Relaxed structures from a DFT study of interstitial H next to interstitial H in Al2O3 (C2/m)

They can include metastable forms, forms that only their symmetry keeps from distorting, and reference structures, such as a clean host or a free molecule. Many lattices were held, and may come from another functional. Learned potentials proposed many of the starting structures, and made any amorphous part.

A supercell with the defect (40 Al, 2 H and 60 O atoms), relaxed in HSE06:
102
Lattice="4.5511 -7.275 5.4425 -4.5511 -7.275 -5.4425 2.7066 0 -10.9108" pbc="T T T"
Al -1.183 -7.275 -14.739
O -0.783 -7.275 -13.029
Al -1.07 -8.738 -11.891
Al -1.07 -5.812 -11.891
O 0.758 -11.645 -11.269
O 0.747 -8.733 -11.265
O 0.747 -5.818 -11.265
O 0.758 -2.905 -11.27
O -1.235 -7.275 -10.529
Al 0.599 -10.186 -9.9
Al 0.592 -7.275 -9.902
Al 0.599 -4.365 -9.9
O 2.485 -13.07 -9.612
O 2.441 -10.182 -9.577
O 2.432 -7.275 -9.578
O 2.441 -4.369 -9.577
O 2.485 -1.48 -9.612
Al 3.4 -11.623 -9.291
Al 3.37 -8.726 -9.291
Al -2.532 -7.275 -9.288
Al 3.37 -5.824 -9.291
Al 3.4 -2.928 -9.291
O 0.303 -11.652 -8.77
O 0.285 -8.732 -8.767
O 0.285 -5.819 -8.767
O 0.303 -2.899 -8.77
O 3.791 -11.629 -7.582
O 3.786 -8.729 -7.59
O -2.13 -7.275 -7.584
O 3.787 -5.822 -7.59
O 3.792 -2.921 -7.581
Al 0.694 -11.637 -7.061
Al 0.685 -8.728 -7.06
Al 0.685 -5.822 -7.06
Al 0.694 -2.914 -7.061
O 1.647 -13.075 -6.753
O 1.627 -10.18 -6.776
O 1.628 -7.275 -6.776
O 1.627 -4.37 -6.776
O 1.647 -1.476 -6.753
Al -2.442 -8.732 -6.456
Al 3.476 -7.275 -6.467
Al -2.442 -5.818 -6.456
Al 3.469 -10.18 -6.445
Al 3.469 -4.371 -6.445
O -0.608 -11.649 -5.826
O -0.621 -8.74 -5.828
O 5.311 -7.275 -5.842
O -0.621 -5.811 -5.828
O -0.609 -2.902 -5.826
O 3.321 -11.631 -5.083
O 3.319 -8.746 -5.097
O -2.602 -7.275 -5.09
O 3.318 -5.804 -5.099
O 3.321 -2.919 -5.083
Al -0.765 -10.187 -4.462
Al 5.205 -8.749 -4.486
Al -0.804 -7.275 -4.457
Al 5.206 -5.802 -4.486
Al -0.765 -4.363 -4.462
O 0.993 -7.275 -4.163
O 1.084 -13.094 -4.137
O 1.072 -10.182 -4.141
O 1.071 -4.368 -4.141
O 1.084 -1.456 -4.137
Al 1.981 -5.841 -3.851
Al 2.015 -11.633 -3.849
Al 1.981 -8.709 -3.849
H 3.257 -7.276 -3.803
Al 2.015 -2.917 -3.849
O -1.074 -11.643 -3.327
O -1.102 -8.74 -3.319
O 5.073 -7.275 -3.337
O -1.101 -5.81 -3.319
O -1.074 -2.907 -3.327
H 3.003 -7.272 -3.11
O 2.413 -11.638 -2.143
O 2.347 -8.754 -2.112
O 2.346 -5.796 -2.112
O 2.413 -2.912 -2.143
Al -0.671 -11.644 -1.621
Al -0.679 -8.736 -1.615
Al 5.309 -7.275 -1.599
Al -0.679 -5.814 -1.615
Al -0.671 -2.906 -1.621
O 0.27 -13.096 -1.34
O 0.251 -10.191 -1.317
O 0.242 -7.275 -1.315
O 0.252 -4.359 -1.316
O 0.27 -1.455 -1.34
Al 2.095 -10.196 -0.996
Al 2.073 -7.275 -0.958
Al 2.095 -4.354 -0.996
O 3.95 -7.275 -0.411
O 1.962 -11.623 0.353
O 1.954 -8.72 0.375
O 1.954 -5.83 0.375
O 1.962 -2.927 0.353
Al 3.795 -8.733 0.976
Al 3.795 -5.817 0.976
O 3.491 -7.275 2.105
Al 3.891 -7.275 3.811

A supercell with the defect (40 Al, 2 H and 60 O atoms), relaxed in PBEsol:
102
Lattice="4.5511 -7.275 5.4425 -4.5511 -7.275 -5.4425 2.7066 0 -10.9108" pbc="T T T"
Al -1.18 -7.275 -14.737
O -0.762 -7.275 -13.026
Al -1.067 -8.738 -11.888
Al -1.067 -5.813 -11.888
O 0.761 -11.642 -11.259
O 0.75 -8.732 -11.254
O 0.75 -5.819 -11.254
O 0.76 -2.908 -11.26
O -1.237 -7.275 -10.539
Al 0.598 -10.186 -9.9
Al 0.591 -7.275 -9.901
Al 0.598 -4.365 -9.9
O 2.481 -13.068 -9.611
O 2.438 -10.182 -9.573
O 2.429 -7.275 -9.573
O 2.438 -4.368 -9.573
O 2.481 -1.482 -9.611
Al 3.409 -11.622 -9.288
Al 3.378 -8.726 -9.288
Al -2.527 -7.275 -9.286
Al 3.378 -5.824 -9.288
Al 3.409 -2.928 -9.288
O 0.281 -11.651 -8.771
O 0.264 -8.731 -8.769
O 0.263 -5.82 -8.769
O 0.281 -2.9 -8.772
O 3.815 -11.63 -7.578
O 3.812 -8.729 -7.586
O -2.107 -7.275 -7.582
O 3.813 -5.821 -7.587
O 3.816 -2.92 -7.578
Al 0.688 -11.635 -7.062
Al 0.679 -8.728 -7.06
Al 0.679 -5.823 -7.06
Al 0.688 -2.916 -7.062
O 1.652 -13.072 -6.752
O 1.633 -10.179 -6.778
O 1.635 -7.275 -6.778
O 1.632 -4.372 -6.778
O 1.652 -1.479 -6.752
Al -2.442 -8.732 -6.455
Al 3.48 -7.275 -6.464
Al -2.442 -5.818 -6.455
Al 3.473 -10.181 -6.444
Al 3.473 -4.369 -6.444
O -0.607 -11.648 -5.817
O -0.621 -8.739 -5.819
O 5.313 -7.275 -5.83
O -0.621 -5.811 -5.819
O -0.608 -2.902 -5.816
O 3.319 -11.632 -5.092
O 3.32 -8.745 -5.103
O -2.609 -7.275 -5.102
O 3.318 -5.804 -5.106
O 3.319 -2.919 -5.092
Al -0.768 -10.186 -4.464
Al 5.203 -8.749 -4.484
Al -0.813 -7.275 -4.46
Al 5.203 -5.801 -4.484
Al -0.768 -4.364 -4.464
O 0.983 -7.275 -4.162
O 1.078 -13.094 -4.133
O 1.067 -10.181 -4.139
O 1.066 -4.368 -4.139
O 1.078 -1.456 -4.133
Al 1.986 -8.705 -3.85
Al 1.985 -5.844 -3.852
Al 2.021 -11.632 -3.848
H 3.262 -7.276 -3.823
Al 2.021 -2.918 -3.848
O -1.099 -11.642 -3.33
O -1.129 -8.74 -3.323
O 5.067 -7.275 -3.334
O -1.128 -5.81 -3.323
O -1.099 -2.909 -3.33
H 3.002 -7.271 -3.105
O 2.436 -11.637 -2.142
O 2.371 -8.754 -2.112
O 2.369 -5.797 -2.113
O 2.436 -2.913 -2.142
Al -0.679 -11.643 -1.623
Al -0.687 -8.736 -1.619
Al 5.306 -7.276 -1.594
Al -0.686 -5.815 -1.619
Al -0.678 -2.908 -1.623
O 0.273 -13.095 -1.345
O 0.256 -10.19 -1.322
O 0.246 -7.275 -1.321
O 0.256 -4.361 -1.321
O 0.273 -1.455 -1.345
Al 2.097 -10.196 -0.995
Al 2.076 -7.275 -0.961
Al 2.097 -4.354 -0.995
O 3.951 -7.275 -0.399
O 1.959 -11.625 0.341
O 1.959 -2.925 0.341
O 1.952 -8.722 0.364
O 1.952 -5.828 0.364
Al 3.791 -8.733 0.975
Al 3.791 -5.818 0.975
O 3.466 -7.275 2.103
Al 3.882 -7.275 3.81

A supercell with the defect (40 Al, 2 H and 60 O atoms), relaxed in RPBE:
102
Lattice="4.5511 -7.275 5.4425 -4.5511 -7.275 -5.4425 2.7066 0 -10.9108" pbc="T T T"
Al -1.18 -7.275 -14.737
O -0.747 -7.275 -13.031
Al -1.063 -8.738 -11.893
Al -1.062 -5.812 -11.893
O 0.765 -11.642 -11.257
O 0.755 -8.731 -11.252
O 0.755 -5.819 -11.252
O 0.765 -2.908 -11.258
O -1.241 -7.275 -10.539
Al 0.593 -10.186 -9.894
Al 0.586 -7.275 -9.897
Al 0.593 -4.364 -9.894
O 2.48 -13.067 -9.606
O 2.435 -10.182 -9.568
O 2.426 -7.275 -9.568
O 2.435 -4.369 -9.568
O 2.48 -1.483 -9.606
Al 3.41 -11.621 -9.288
Al 3.378 -8.726 -9.288
Al -2.526 -7.275 -9.286
Al 3.378 -5.824 -9.288
Al 3.41 -2.929 -9.288
O 0.265 -11.652 -8.766
O 0.248 -8.731 -8.763
O 0.248 -5.819 -8.763
O 0.265 -2.899 -8.766
O 3.83 -11.63 -7.583
O 3.827 -8.729 -7.591
O -2.091 -7.275 -7.587
O 3.827 -5.821 -7.592
O 3.83 -2.921 -7.583
Al 0.688 -11.635 -7.062
Al 0.679 -8.728 -7.06
Al 0.679 -5.823 -7.06
Al 0.687 -2.915 -7.062
O 1.655 -13.071 -6.756
O 1.635 -10.179 -6.783
O 1.637 -7.275 -6.782
O 1.634 -4.371 -6.783
O 1.655 -1.48 -6.756
Al -2.438 -8.732 -6.46
Al 3.484 -7.275 -6.468
Al -2.438 -5.818 -6.46
Al 3.477 -10.181 -6.449
Al 3.477 -4.37 -6.449
O -0.603 -11.648 -5.815
O -0.616 -8.739 -5.817
O 5.317 -7.275 -5.829
O -0.616 -5.811 -5.817
O -0.603 -2.902 -5.815
O 3.315 -11.632 -5.092
O 3.315 -8.748 -5.105
O -2.613 -7.275 -5.103
O 3.313 -5.802 -5.107
O 3.315 -2.919 -5.092
Al -0.773 -10.187 -4.46
Al 5.2 -8.749 -4.479
Al -0.817 -7.275 -4.454
Al 5.2 -5.802 -4.479
Al -0.773 -4.363 -4.46
O 0.982 -7.275 -4.155
O 1.075 -13.094 -4.128
O 1.063 -10.183 -4.134
O 1.063 -4.366 -4.134
O 1.075 -1.455 -4.128
Al 1.984 -8.709 -3.851
Al 1.984 -5.841 -3.852
Al 2.021 -11.633 -3.848
H 3.248 -7.276 -3.824
Al 2.021 -2.916 -3.848
O -1.114 -11.642 -3.325
O -1.143 -8.741 -3.317
O 5.061 -7.275 -3.328
O -1.143 -5.81 -3.317
O -1.115 -2.908 -3.325
H 3.008 -7.272 -3.122
O 2.452 -11.638 -2.147
O 2.387 -8.756 -2.118
O 2.385 -5.794 -2.119
O 2.452 -2.912 -2.147
Al -0.679 -11.643 -1.623
Al -0.687 -8.736 -1.618
Al 5.307 -7.275 -1.591
Al -0.686 -5.815 -1.618
Al -0.679 -2.907 -1.623
O 0.276 -13.095 -1.351
O 0.276 -1.455 -1.35
O 0.259 -10.19 -1.327
O 0.249 -7.275 -1.327
O 0.259 -4.36 -1.326
Al 2.101 -10.197 -1
Al 2.081 -7.275 -0.968
Al 2.102 -4.353 -1
O 3.954 -7.275 -0.399
O 1.955 -11.625 0.34
O 1.955 -2.925 0.34
O 1.947 -8.722 0.362
O 1.947 -5.828 0.362
Al 3.786 -8.733 0.98
Al 3.786 -5.818 0.98
O 3.45 -7.275 2.108
Al 3.882 -7.275 3.81

A supercell with the defect (40 Al, 2 H and 60 O atoms), relaxed in r2SCAN:
102
Lattice="4.5511 -7.275 5.4425 -4.5511 -7.275 -5.4425 2.7066 0 -10.9108" pbc="T T T"
Al -1.181 -7.275 -14.74
O -0.779 -7.275 -13.03
Al -1.07 -8.738 -11.891
Al -1.07 -5.812 -11.891
O 0.759 -11.644 -11.267
O 0.747 -8.732 -11.263
O 0.747 -5.818 -11.263
O 0.759 -2.906 -11.267
O -1.235 -7.275 -10.531
Al 0.598 -10.186 -9.9
Al 0.591 -7.275 -9.902
Al 0.598 -4.365 -9.9
O 2.484 -13.07 -9.612
O 2.44 -10.181 -9.577
O 2.431 -7.275 -9.577
O 2.44 -4.368 -9.577
O 2.484 -1.48 -9.612
Al 3.401 -11.622 -9.292
Al 3.371 -8.726 -9.291
Al -2.53 -7.275 -9.289
Al 3.371 -5.824 -9.291
Al 3.401 -2.927 -9.292
O 0.299 -11.651 -8.77
O 0.281 -8.731 -8.767
O 0.281 -5.819 -8.767
O 0.299 -2.899 -8.77
O 3.795 -11.629 -7.582
O 3.791 -8.729 -7.591
O -2.125 -7.275 -7.585
O 3.791 -5.821 -7.591
O 3.795 -2.92 -7.582
Al 0.692 -11.636 -7.061
Al 0.683 -8.728 -7.059
Al 0.683 -5.822 -7.059
Al 0.692 -2.914 -7.061
O 1.648 -13.074 -6.753
O 1.627 -10.18 -6.777
O 1.63 -7.275 -6.777
O 1.627 -4.371 -6.777
O 1.648 -1.476 -6.753
Al -2.442 -8.732 -6.455
Al 3.477 -7.275 -6.467
Al -2.442 -5.818 -6.455
Al 3.47 -10.18 -6.445
Al 3.47 -4.37 -6.445
O -0.608 -11.648 -5.823
O -0.621 -8.739 -5.826
O 5.311 -7.275 -5.84
O -0.621 -5.811 -5.826
O -0.608 -2.902 -5.823
O 3.32 -11.632 -5.085
O 3.319 -8.747 -5.1
O -2.603 -7.275 -5.092
O 3.319 -5.804 -5.1
O 3.32 -2.919 -5.085
Al -0.765 -10.186 -4.462
Al 5.204 -8.748 -4.486
Al -0.805 -7.275 -4.457
Al 5.205 -5.802 -4.486
Al -0.765 -4.364 -4.462
O 0.991 -7.275 -4.162
O 1.083 -13.094 -4.136
O 1.071 -10.182 -4.14
O 1.071 -4.368 -4.14
O 1.083 -1.456 -4.135
Al 1.984 -8.708 -3.85
Al 1.984 -5.842 -3.85
Al 2.017 -11.633 -3.85
H 3.247 -7.276 -3.808
Al 2.017 -2.917 -3.85
O -1.077 -11.642 -3.326
O -1.105 -8.74 -3.318
O 5.071 -7.275 -3.335
O -1.105 -5.811 -3.318
O -1.077 -2.908 -3.326
H 3.002 -7.274 -3.116
O 2.418 -11.637 -2.144
O 2.352 -8.754 -2.113
O 2.352 -5.796 -2.112
O 2.418 -2.913 -2.144
Al -0.672 -11.644 -1.62
Al -0.68 -8.736 -1.615
Al 5.307 -7.275 -1.598
Al -0.68 -5.814 -1.615
Al -0.672 -2.907 -1.62
O 0.272 -13.096 -1.341
O 0.253 -10.191 -1.317
O 0.244 -7.275 -1.315
O 0.253 -4.36 -1.317
O 0.271 -1.455 -1.341
Al 2.096 -10.196 -0.995
Al 2.075 -7.275 -0.958
Al 2.096 -4.354 -0.995
O 3.95 -7.275 -0.407
O 1.962 -11.624 0.351
O 1.954 -8.721 0.373
O 1.954 -5.83 0.373
O 1.962 -2.926 0.351
Al 3.794 -8.733 0.977
Al 3.794 -5.817 0.977
O 3.487 -7.275 2.106
Al 3.89 -7.275 3.812
